Relaxed structures from a DFT study of an O vacancy near the interface of amorphous HfO2 on amorphous InGaZn4O7

They can include metastable forms and reference structures, such as a clean host or a free molecule. Learned potentials proposed many of the starting structures, and made any amorphous part.

A reaction's end (Ga11HHf40In11O156Zn44, charge +1), relaxed in r2SCAN:
263
Lattice="11 0 0 0 11 0 0 0 26.5684" pbc="T T T"
O 4.384 8.601 0.152
O 10.96 7.098 0.542
O 2.954 6.454 0.662
In 1.466 2.482 0.862
O 6.775 8.947 0.898
O 9.714 9.475 0.861
Zn 7.326 7.079 1.077
Zn 0.156 10.758 1.051
O 6.162 5.524 1.315
Zn 5.887 1.76 1.426
Zn 2.843 8.337 1.443
O 1.287 4.449 1.481
O 1.847 9.931 1.517
O 5.154 10.947 1.538
In 7.987 10.488 1.573
O 10.851 1.534 2.035
Zn 4.412 5.983 1.974
Zn 3.315 0.02 2.179
Zn 10.183 7.914 2.157
O 7.777 1.4 2.336
O 2.608 1.818 2.496
Zn 5.53 9.103 2.473
O 5.376 3.204 2.584
O 8.89 4.066 2.619
Zn 6.913 4.309 2.657
O 8.434 7.222 2.732
Ga 9.29 2.305 2.778
O 4.228 7.776 2.88
Zn 1.464 5.145 3.224
O 3.438 5.393 3.622
O 0.112 6.492 3.641
O 7.038 9.915 3.57
Zn 0.97 1.785 3.732
In 3.718 3.178 3.747
O 10.236 9.15 3.906
In 9.044 5.652 4.028
O 3.968 10.557 4.043
Zn 5.783 0.19 4.37
Zn 8.201 8.618 4.363
O 9.939 1.821 4.529
O 1.704 3.482 4.453
O 7.1 4.813 4.59
Ga 3.605 7.034 4.589
O 2.174 8.338 4.601
Ga 0.384 7.94 4.761
Zn 10.114 10.884 4.791
O 5.019 2.006 5.026
O 1.237 0.274 5.152
Ga 2.714 10.018 5.198
Zn 6.377 3.288 5.413
O 8.228 7.141 5.583
O 5.018 7.346 5.731
O 10.038 4.896 5.773
Zn 1.051 4.657 5.912
Zn 6.487 6.082 6.021
Zn 9.554 3.017 6.101
O 8.967 10.304 6.238
O 2.356 6.077 6.272
O 6.02 10.802 6.387
O 0.068 7.902 6.576
Ga 1.148 1.37 6.679
O 7.762 2.353 6.724
Zn 5.371 8.952 6.734
Zn 4.663 1.255 6.757
O 5.317 4.463 6.817
O 3.264 9.471 6.921
Ga 7.713 0.427 6.958
O 0.444 3.026 6.978
In 9.432 6.48 7.149
O 2.833 1.133 7.413
Zn 3.704 5.295 7.45
Zn 2.008 7.682 7.521
Zn 10.338 9.524 7.52
O 0.039 0.395 7.791
O 7.604 5.496 7.92
In 6.56 3.61 8.328
O 6.349 8.336 8.356
O 5.204 1.983 8.495
Ga 2.634 10.496 8.479
O 10.585 5.599 8.69
O 7.688 0.198 8.779
Zn 0.664 4.009 8.752
O 1.348 9.159 8.788
O 2.617 4.173 8.87
O 3.463 6.943 8.852
O 9.438 8.197 8.881
Zn 3.323 2.379 9.205
Ga 0.199 1.101 9.501
Zn 4.634 8.38 9.463
Zn 5.764 0.498 9.571
In 6.694 6.443 9.552
O 4.162 10.268 9.606
O 2.005 0.811 9.868
O 10.675 2.789 9.921
In 7.698 9.308 9.855
O 5.324 4.89 9.983
Ga 10.057 6.738 10.013
O 7.417 3.125 10.264
In 3.283 5.526 10.432
O 10.096 10.989 10.443
Zn 8.212 1.33 10.488
In 0.202 9.234 10.555
Zn 9.01 4.193 10.787
O 8.464 6.119 10.782
O 6.064 7.991 10.859
O 4.052 2.199 11.064
O 0.465 7.202 11.099
O 6.865 10.979 11.121
Zn 5.638 3.421 11.343
In 3.397 0.082 11.544
O 8.979 8.859 11.511
Zn 10.619 2.868 11.993
O 2.138 4.688 12.029
O 1.695 9.823 11.976
O 3.764 6.869 12.105
Zn 2.167 7.966 12.225
Zn 2.648 2.755 12.341
Zn 9.322 10.619 12.31
O 9.018 1.555 12.353
Zn 8.344 7.338 12.535
Ga 5.198 7.975 12.598
O 4.721 9.763 12.587
H 8.835 4.313 12.915
Zn 0.406 5.554 12.914
O 0.96 1.888 12.959
Zn 6.372 10.809 12.991
O 5.149 4.071 13.137
O 6.603 7.061 13.415
O 3.669 0.951 13.486
Zn 3.427 5.173 13.577
O 8.227 4.116 13.668
O 6.508 1.672 13.791
O 9.647 6.582 13.796
O 1.418 7.142 13.759
Zn 1.051 10.941 13.754
Ga 8.256 2.227 13.916
O 10.248 9.967 13.875
Zn 6.453 5.149 13.963
O 2.929 3.271 14.321
Zn 10.764 8.117 14.347
O 7.208 9.617 14.285
O 10.905 4.308 14.629
Zn 4.073 10.28 14.616
Hf 4.765 2.282 14.67
O 4.548 8.222 14.7
O 2.177 9.739 14.901
Hf 1.13 2.754 14.984
O 9.346 1.532 15.212
Hf 9.31 5.3 15.443
O 3.126 5.78 15.432
Hf 2.582 7.726 15.434
Hf 8.792 10.314 15.399
Hf 6.536 7.866 15.541
O 1.018 0.909 15.608
O 7.287 5.901 15.596
O 4.767 0.724 16.012
O 5.092 3.792 16.026
O 8.535 8.313 16.084
O 0.657 7.844 16.155
O 8.232 3.774 16.25
O 7.556 0.46 16.53
O 10.325 9.976 16.607
O 1.843 3.36 16.794
Hf 1.365 10.331 16.898
O 5.4 6.598 17.004
O 5.907 9.13 17.004
Hf 3.391 4.677 17.129
O 9.83 6.033 17.215
O 2.92 8.809 17.186
Hf 8.74 2.064 17.257
Hf 6.601 4.719 17.384
Hf 10.177 8.041 17.522
Hf 5.857 0.105 17.658
O 1.995 0.757 18.091
O 10.245 3.513 18.082
Hf 4.491 7.946 18.191
O 10.185 1.022 18.284
O 7.243 2.883 18.335
O 2.992 6.271 18.321
Hf 0.919 2.342 18.524
O 4.89 4.286 18.497
O 7.658 5.809 18.746
O 0.383 9.426 18.653
O 8.763 8.687 18.906
O 7.521 0.332 18.986
O 4.747 9.905 18.957
O 5.1 1.508 19.209
O 2.316 3.834 19.212
Hf 9.531 5.102 19.219
O 0.314 6.907 19.332
Hf 9.371 10.62 19.579
O 5.636 7.443 19.834
Hf 4.187 3.244 20.09
Hf 1.841 5.696 20.101
Hf 7.202 1.994 20.334
Hf 7.662 7.719 20.301
O 8.638 3.64 20.399
Hf 1.081 8.784 20.401
O 0.633 2.012 20.519
O 2.757 7.582 20.645
O 2.399 10.334 20.563
Hf 4.355 10.983 20.554
O 10.942 4.691 20.734
O 8.987 1.132 20.851
O 8.977 6.42 20.93
O 5.891 3.426 21.112
O 10.878 10.353 21.063
O 3.336 1.685 21.186
O 3.572 5.008 21.193
O 8.35 9.525 21.278
O 6.164 0.519 21.428
Hf 10.017 2.743 21.583
Hf 4.688 7.382 21.677
Hf 1.586 0.729 21.847
O 4.7 9.451 21.89
O 10.95 7.988 22.071
O 6.706 7.995 22.165
O 1.402 5.938 22.314
Hf 10.208 5.905 22.482
O 5.744 5.885 22.646
O 7.84 2.525 22.672
Hf 6.57 10.047 22.733
O 10.837 1.158 22.948
Hf 9.877 9.865 22.852
O 1.73 3.247 22.963
Hf 6.539 4.067 22.98
O 1.646 9.717 23
Hf 2.952 4.675 23.143
O 10.297 3.945 23.209
O 8.269 5.481 23.431
O 3.569 7.277 23.371
Hf 1.539 7.707 23.465
O 4.62 3.479 23.64
O 8.273 10.879 23.567
O 2.36 0.99 23.79
O 8.832 8.257 23.778
Hf 7.1 7.07 24.091
O 5.715 0.577 24.228
Hf 0.535 2.464 24.499
O 10.956 6.708 24.47
O 6.035 8.876 24.512
Hf 7.75 1.503 24.662
O 10.78 9.662 24.732
Hf 4.053 1.879 24.858
Zn 9.132 4.139 24.906
O 2.457 5.666 24.863
O 7.181 3.574 24.977
Hf 1.838 10.422 25.001
O 9.538 2.083 25.109
O 5.596 6.104 25.259
O 2.145 8.405 25.289
Hf 3.909 7.15 25.478
O 2.39 2.902 25.602
Hf 9.849 8.081 25.636
O 10.974 4.096 25.743
O 3.655 0.018 25.774
O 8.191 6.976 25.898
O 0.811 0.865 26.058
Hf 5.545 10.17 26.066
O 7.265 0.386 26.326
Zn 5.896 4.385 26.261
O 5.111 2.584 26.38
Hf 1.095 5.617 26.411

A reaction's end (Ga11HHf40In11O156Zn44, charge +1), relaxed in r2SCAN:
263
Lattice="11 0 0 0 11 0 0 0 26.5684" pbc="T T T"
O 4.378 8.6 0.147
O 10.958 7.097 0.535
O 2.952 6.455 0.661
In 1.477 2.475 0.863
O 6.77 8.947 0.905
O 9.719 9.474 0.863
Zn 7.325 7.08 1.08
Zn 0.169 10.751 1.055
O 6.166 5.521 1.321
Zn 5.888 1.758 1.421
Zn 2.847 8.338 1.446
O 1.29 4.444 1.483
O 5.151 10.946 1.54
O 1.843 9.922 1.572
In 7.99 10.487 1.569
O 10.859 1.533 2.039
Zn 4.415 5.987 1.973
Zn 3.319 0.017 2.198
Zn 10.187 7.911 2.155
O 7.782 1.397 2.335
O 2.617 1.819 2.502
Zn 5.533 9.112 2.486
O 5.381 3.197 2.585
O 8.892 4.061 2.632
Zn 6.913 4.305 2.671
O 8.439 7.217 2.738
Ga 9.295 2.299 2.782
O 4.235 7.777 2.884
Zn 1.471 5.139 3.229
O 3.446 5.392 3.627
O 0.12 6.491 3.643
O 7.046 9.918 3.581
Zn 0.977 1.783 3.735
In 3.731 3.175 3.756
O 10.236 9.148 3.917
In 9.053 5.646 4.037
O 3.989 10.56 4.061
Zn 5.801 0.2 4.39
Zn 8.204 8.605 4.357
O 9.943 1.815 4.535
O 1.715 3.478 4.463
O 7.105 4.816 4.603
Ga 3.616 7.034 4.595
O 2.184 8.335 4.612
Ga 0.393 7.941 4.762
Zn 10.119 10.88 4.806
O 5.04 2.023 5.048
O 1.256 0.275 5.153
Ga 2.728 10.015 5.207
Zn 6.393 3.305 5.469
O 8.24 7.139 5.598
O 5.031 7.358 5.734
O 10.054 4.891 5.779
Zn 1.069 4.65 5.93
Zn 6.499 6.094 6.029
Zn 9.572 3.012 6.109
O 2.373 6.069 6.286
O 8.986 10.316 6.272
O 6.04 10.814 6.408
O 0.074 7.9 6.578
Ga 1.182 1.368 6.68
Zn 5.383 8.961 6.746
Zn 4.693 1.271 6.783
O 7.786 2.37 6.762
O 5.364 4.486 6.868
O 3.268 9.468 6.932
Ga 7.731 0.443 6.982
O 0.457 3.012 6.99
In 9.457 6.473 7.158
O 2.863 1.135 7.428
Zn 3.723 5.292 7.469
Zn 2.001 7.657 7.546
Zn 10.353 9.505 7.534
O 0.098 0.358 7.788
O 7.647 5.509 7.971
In 6.606 3.638 8.403
O 6.372 8.349 8.365
O 5.248 2.007 8.52
Ga 2.639 10.472 8.489
O 10.674 5.628 8.664
O 7.713 0.227 8.804
Zn 0.649 3.982 8.778
O 1.356 9.125 8.823
O 2.621 4.169 8.881
O 3.479 6.938 8.86
O 9.456 8.169 8.938
Zn 3.332 2.376 9.199
Ga 0.237 1.046 9.498
Zn 4.646 8.377 9.467
Zn 5.763 0.507 9.599
In 6.71 6.461 9.575
O 4.182 10.261 9.606
O 2.039 0.781 9.868
O 10.739 2.722 9.931
In 7.71 9.331 9.874
O 5.338 4.906 10.005
Ga 10.039 6.63 10.033
O 7.396 3.167 10.406
In 3.288 5.522 10.441
O 10.119 10.969 10.45
Zn 8.212 1.373 10.48
In 0.146 9.156 10.566
O 8.444 6.141 10.867
O 6.081 8.011 10.867
O 6.878 0.003 11.135
O 4.041 2.187 11.058
O 0.42 7.126 11.151
Zn 5.595 3.401 11.371
In 3.378 0.07 11.544
O 8.976 8.91 11.54
Zn 8.568 4.306 11.554
Zn 10.67 2.721 11.892
H 10.32 4.408 11.859
O 2.155 4.685 12.042
O 1.664 9.808 11.96
O 3.765 6.885 12.089
Zn 2.191 7.99 12.236
O 9.031 1.634 12.331
Zn 9.344 10.687 12.311
Zn 2.671 2.752 12.363
Zn 8.326 7.424 12.579
Ga 5.197 7.984 12.6
O 4.713 9.767 12.58
Zn 0.45 5.616 12.918
O 0.987 1.856 12.961
Zn 6.359 10.834 12.996
O 5.101 4.075 13.147
O 6.588 7.064 13.418
O 3.679 0.956 13.475
O 8.173 4.156 13.478
Zn 3.42 5.167 13.601
O 6.505 1.685 13.788
O 9.657 6.64 13.785
O 1.432 7.173 13.771
Zn 1.054 10.936 13.754
Ga 8.235 2.342 13.912
Zn 6.474 5.117 13.933
O 10.241 9.996 13.876
O 2.915 3.255 14.339
O 7.195 9.623 14.271
Zn 10.774 8.151 14.354
O 10.908 4.297 14.537
Zn 4.074 10.292 14.623
Hf 4.765 2.285 14.675
O 4.535 8.23 14.694
O 2.183 9.752 14.899
Hf 1.112 2.748 14.984
O 9.325 1.541 15.168
Hf 9.276 5.268 15.311
O 3.101 5.78 15.441
Hf 2.596 7.736 15.446
Hf 8.771 10.335 15.385
Hf 6.526 7.86 15.537
O 0.985 0.903 15.613
O 7.268 5.901 15.58
O 4.761 0.724 16.011
O 5.073 3.795 16.031
O 8.505 8.329 16.07
O 8.194 3.74 16.153
O 0.663 7.924 16.159
O 7.546 0.472 16.53
O 10.274 9.988 16.634
O 1.824 3.357 16.79
Hf 1.327 10.307 16.886
O 5.392 6.606 16.997
O 5.894 9.134 17.001
Hf 3.378 4.674 17.137
O 9.812 6.015 17.077
Hf 8.739 2.079 17.219
O 2.926 8.819 17.188
Hf 6.603 4.726 17.354
Hf 10.136 8.007 17.487
Hf 5.849 0.104 17.656
O 10.237 3.521 18.039
O 1.962 0.733 18.089
Hf 4.491 7.953 18.191
O 10.168 1.032 18.284
O 7.249 2.892 18.303
O 2.979 6.278 18.318
Hf 0.904 2.33 18.509
O 4.894 4.304 18.493
O 0.383 9.367 18.649
O 7.689 5.818 18.701
O 8.758 8.679 18.9
O 7.501 0.324 18.989
O 4.746 9.908 18.967
O 5.1 1.52 19.201
O 2.312 3.838 19.194
Hf 9.565 5.124 19.169
O 0.222 6.786 19.241
Hf 9.351 10.62 19.564
O 5.632 7.432 19.832
Hf 4.188 3.261 20.081
Hf 1.813 5.692 20.084
Hf 7.203 2.009 20.311
Hf 7.66 7.715 20.297
O 8.643 3.644 20.371
Hf 1.091 8.831 20.409
O 0.622 2.024 20.509
Hf 4.36 0.002 20.555
O 2.725 7.581 20.635
O 2.396 10.357 20.565
O 10.932 4.679 20.738
O 8.974 1.133 20.843
O 8.957 6.408 20.928
O 10.868 10.375 21.05
O 5.893 3.435 21.104
O 3.334 1.704 21.174
O 3.556 5.009 21.187
O 8.344 9.525 21.272
O 6.163 0.532 21.428
Hf 9.998 2.754 21.571
Hf 4.681 7.383 21.672
Hf 1.579 0.763 21.842
O 4.694 9.456 21.883
O 10.944 7.986 22.042
O 6.696 7.999 22.161
O 1.389 5.933 22.308
Hf 10.196 5.901 22.469
O 5.736 5.89 22.643
O 7.844 2.539 22.668
Hf 6.567 10.05 22.725
Hf 9.874 9.873 22.842
O 10.832 1.159 22.951
O 1.716 3.235 22.953
Hf 6.53 4.071 22.976
O 1.621 9.716 22.978
Hf 2.934 4.669 23.134
O 10.286 3.946 23.208
O 8.258 5.483 23.435
O 3.557 7.275 23.361
Hf 1.527 7.704 23.45
O 4.608 3.481 23.633
O 8.269 10.885 23.559
O 2.374 0.986 23.776
O 8.826 8.263 23.772
Hf 7.095 7.077 24.089
O 5.709 0.584 24.228
Hf 0.517 2.47 24.501
O 10.948 6.716 24.458
O 6.03 8.884 24.509
Hf 7.743 1.506 24.657
O 10.773 9.668 24.726
Hf 4.051 1.879 24.855
Zn 9.12 4.146 24.901
O 2.449 5.664 24.858
O 7.169 3.573 24.974
Hf 1.831 10.425 24.977
O 9.53 2.086 25.115
O 5.591 6.109 25.259
O 2.142 8.412 25.272
Hf 3.899 7.151 25.471
O 2.377 2.902 25.594
Hf 9.848 8.084 25.627
O 10.96 4.104 25.741
O 3.646 0.017 25.773
O 8.186 6.986 25.897
O 0.813 0.858 26.056
Hf 5.537 10.171 26.067
O 7.258 0.388 26.325
Zn 5.891 4.389 26.262
O 5.098 2.589 26.383
Hf 1.093 5.612 26.413

A reaction's end (Ga11HHf40In11O156Zn44, charge +1), relaxed in r2SCAN:
263
Lattice="11 0 0 0 11 0 0 0 26.5684" pbc="T T T"
O 4.391 8.618 0.143
O 10.955 7.109 0.552
O 2.962 6.465 0.652
In 1.481 2.495 0.863
O 6.78 8.959 0.906
O 9.718 9.484 0.875
Zn 7.346 7.096 1.111
Zn 0.158 10.773 1.05
O 6.178 5.538 1.314
Zn 5.896 1.789 1.444
O 1.296 4.463 1.476
Zn 2.859 8.352 1.45
O 1.866 9.954 1.468
O 5.173 10.968 1.541
In 7.989 10.501 1.586
O 10.86 1.553 2.026
Zn 4.421 5.984 1.966
Zn 3.326 0.031 2.173
Zn 10.162 7.902 2.184
O 7.793 1.427 2.315
O 2.625 1.83 2.492
Zn 5.545 9.108 2.49
O 5.394 3.237 2.597
O 8.904 4.104 2.677
Zn 6.931 4.354 2.688
Ga 9.298 2.339 2.772
O 8.42 7.225 2.789
O 4.241 7.778 2.869
Zn 1.459 5.144 3.231
O 3.442 5.395 3.608
O 7.047 9.921 3.581
Zn 0.978 1.802 3.732
In 3.726 3.19 3.748
O 0.098 6.464 3.668
O 10.252 9.128 3.919
O 3.966 10.534 4.03
In 9.044 5.676 4.136
Zn 5.771 0.183 4.375
O 1.707 3.494 4.445
Zn 8.195 8.631 4.444
O 9.946 1.838 4.509
O 7.093 4.843 4.624
Ga 3.623 7.024 4.582
O 2.176 8.304 4.569
Zn 10.124 10.9 4.705
Ga 0.389 7.907 4.787
O 5.015 2.006 5.026
O 1.246 0.251 5.102
Ga 2.71 9.981 5.182
Zn 6.352 3.314 5.431
O 8.275 7.155 5.689
O 5.035 7.335 5.718
Zn 1.027 4.633 5.923
O 10.035 4.91 5.891
Zn 9.537 3.015 6.095
Zn 6.524 6.101 6.092
O 8.895 10.372 6.111
O 2.346 6.036 6.279
O 5.981 10.783 6.385
O 0.078 7.893 6.597
Ga 1.161 1.275 6.67
O 7.742 2.365 6.722
Zn 4.639 1.244 6.752
O 5.339 4.452 6.846
Zn 5.343 8.931 6.752
Ga 7.66 0.45 6.928
O 0.424 2.917 6.924
O 3.233 9.42 6.906
O 2.835 1.065 7.419
Zn 3.7 5.241 7.445
In 9.461 6.504 7.362
Zn 10.158 9.517 7.368
Zn 1.974 7.603 7.55
O 0.162 0.181 7.771
O 7.62 5.457 7.976
In 6.566 3.579 8.364
O 6.326 8.277 8.359
O 5.209 1.953 8.493
Ga 2.611 10.373 8.494
O 7.682 0.193 8.741
Zn 0.64 3.827 8.684
O 9.358 8.322 8.737
O 10.683 5.513 8.805
O 3.493 6.839 8.829
O 2.599 4.083 8.856
O 1.473 8.948 8.945
Zn 3.301 2.291 9.183
Zn 4.614 8.299 9.445
Ga 0.24 0.833 9.517
Zn 5.737 0.456 9.569
In 6.717 6.381 9.609
O 4.183 10.189 9.592
O 10.728 2.539 9.84
In 7.677 9.266 9.809
O 2.048 0.703 9.859
O 5.307 4.835 10.001
O 7.331 3.014 10.342
In 10.856 8.742 10.293
Zn 8.239 1.249 10.421
In 3.25 5.463 10.403
O 10.086 10.741 10.374
Ga 10.291 5.601 10.594
O 8.391 6.027 10.912
O 6.023 7.911 10.87
O 4.024 2.092 11.051
O 6.869 10.91 11.083
O 0.439 6.943 11.223
Zn 5.545 3.324 11.304
Zn 8.541 4.106 11.415
O 8.887 8.761 11.523
In 3.328 10.948 11.526
Zn 10.688 2.803 11.774
O 2.126 4.596 12.002
O 1.585 9.785 11.979
O 3.672 6.816 12.122
Zn 2.053 7.955 12.193
Zn 9.445 10.524 12.226
O 9.099 1.519 12.257
Zn 2.658 2.671 12.318
Zn 8.226 7.246 12.556
Ga 5.138 7.898 12.559
O 4.692 9.687 12.583
O 0.948 1.885 12.92
Zn 6.373 10.704 12.932
Zn 0.428 5.574 13.047
O 5.254 3.984 13.142
H 7.04 3.949 13.256
O 8.028 3.958 13.355
O 3.701 0.903 13.476
Zn 3.318 5.16 13.515
O 6.445 6.985 13.507
Zn 1.046 10.873 13.689
O 6.536 1.551 13.764
Ga 8.293 2.126 13.83
O 9.587 6.605 13.843
O 1.41 7.144 13.819
O 10.215 9.956 13.888
O 2.946 3.239 14.295
O 7.188 9.579 14.303
Zn 10.741 8.118 14.366
O 10.835 4.263 14.523
Zn 5.891 5.247 14.459
Hf 4.79 2.223 14.61
Zn 4.065 10.262 14.616
O 4.515 8.276 14.806
Hf 1.118 2.732 14.93
O 2.169 9.735 14.921
O 9.361 1.522 15.177
Hf 9.267 5.297 15.422
O 3.168 5.782 15.374
Hf 8.783 10.321 15.394
Hf 2.589 7.742 15.472
O 1.02 0.9 15.556
Hf 6.542 7.923 15.554
O 7.3 5.941 15.652
O 5.156 3.908 15.905
O 4.776 0.785 16.048
O 8.527 8.347 16.118
O 8.195 3.752 16.171
O 0.654 7.91 16.184
O 7.549 0.486 16.518
O 10.297 10.014 16.63
O 1.816 3.392 16.743
Hf 1.343 10.338 16.881
O 5.376 6.605 17.011
O 5.909 9.153 17.038
Hf 3.378 4.694 17.101
Hf 8.731 2.077 17.234
O 9.836 6.042 17.153
O 2.904 8.84 17.231
Hf 6.623 4.738 17.418
Hf 10.157 8.056 17.524
Hf 5.864 0.133 17.676
O 10.236 3.546 18.047
O 1.977 0.783 18.059
Hf 4.49 7.978 18.2
O 10.182 1.059 18.276
O 7.262 2.922 18.331
O 2.958 6.276 18.262
O 4.877 4.251 18.431
Hf 0.912 2.367 18.5
O 7.686 5.837 18.741
O 0.362 9.444 18.669
O 8.756 8.716 18.916
O 7.537 0.375 18.981
O 4.755 9.931 18.976
O 5.114 1.528 19.215
O 2.32 3.851 19.177
Hf 9.565 5.132 19.207
O 0.278 6.89 19.296
Hf 9.386 10.645 19.577
O 5.646 7.457 19.833
Hf 4.184 3.256 20.078
Hf 1.836 5.708 20.08
Hf 7.218 2.024 20.348
Hf 7.671 7.745 20.314
O 8.662 3.669 20.39
Hf 1.093 8.818 20.401
O 0.646 2.032 20.501
Hf 4.367 0.009 20.568
O 2.771 7.596 20.589
O 2.407 10.359 20.566
O 10.965 4.702 20.72
O 9.003 1.157 20.851
O 8.984 6.438 20.933
O 5.893 3.466 21.089
O 10.889 10.382 21.068
O 3.342 1.714 21.181
O 3.559 5.013 21.171
O 8.36 9.55 21.283
O 6.178 0.542 21.43
Hf 10.039 2.77 21.572
Hf 4.694 7.412 21.676
Hf 1.591 0.756 21.851
O 4.707 9.477 21.899
O 10.957 8.012 22.061
O 6.711 8.019 22.169
O 1.406 5.967 22.3
Hf 10.208 5.931 22.487
O 5.737 5.91 22.632
O 7.826 2.551 22.651
Hf 6.585 10.07 22.741
O 10.845 1.185 22.945
Hf 9.889 9.889 22.859
O 1.725 3.264 22.955
Hf 6.534 4.094 22.975
O 1.647 9.737 23.003
Hf 2.946 4.695 23.131
O 10.296 3.975 23.197
O 8.266 5.509 23.432
O 3.564 7.301 23.359
Hf 1.535 7.727 23.472
O 4.617 3.5 23.629
O 8.286 10.911 23.563
O 2.374 1.007 23.789
O 8.835 8.285 23.786
Hf 7.106 7.096 24.104
O 5.724 0.601 24.226
Hf 0.537 2.484 24.504
O 10.949 6.732 24.467
O 6.045 8.902 24.513
Hf 7.748 1.524 24.666
O 10.787 9.682 24.74
O 2.449 5.689 24.849
Hf 4.064 1.902 24.861
Zn 9.135 4.162 24.898
O 7.184 3.596 24.967
Hf 1.85 10.442 25.011
O 9.54 2.111 25.099
O 5.598 6.119 25.25
O 2.148 8.421 25.29
Hf 3.91 7.167 25.474
O 2.397 2.923 25.6
O 10.976 4.121 25.733
Hf 9.851 8.106 25.651
O 3.668 0.043 25.776
O 8.191 7.003 25.91
O 0.813 0.888 26.05
Hf 5.556 10.188 26.076
O 7.286 0.389 26.316
Zn 5.913 4.405 26.267
O 5.127 2.601 26.382
Hf 1.099 5.635 26.415
